Relaxed crystal structures

CeIn (Pmmm), relaxed in r2SCAN:
{"group": "Pmmm", "cell": {"a": 3.315, "b": 3.663, "c": 4.711}, "sites": [["Ce", "1a", 0, 0, 0], ["In", "1h", 0.5, 0.5, 0.5]]}

CeIn (P4/mmm), relaxed in LDA:
{"group": "P4/mmm", "cell": {"a": 3.161, "c": 4.807}, "sites": [["Ce", "1a", 0, 0, 0], ["In", "1d", 0.5, 0.5, 0.5]]}

TiIn (P4/mmm), relaxed in PBE:
{"group": "P4/mmm", "cell": {"a": 3.002, "c": 4.278}, "sites": [["Ti", "1a", 0, 0, 0], ["In", "1d", 0.5, 0.5, 0.5]]}

ZrAl (P4/mmm), relaxed in PBE:
{"group": "P4/mmm", "cell": {"a": 3.046, "c": 4.166}, "sites": [["Zr", "1a", 0, 0, 0], ["Al", "1d", 0.5, 0.5, 0.5]]}

CeTl (Pmmm), relaxed in r2SCAN:
{"group": "Pmmm", "cell": {"a": 3.328, "b": 3.797, "c": 4.582}, "sites": [["Ce", "1a", 0, 0, 0], ["Tl", "1h", 0.5, 0.5, 0.5]]}
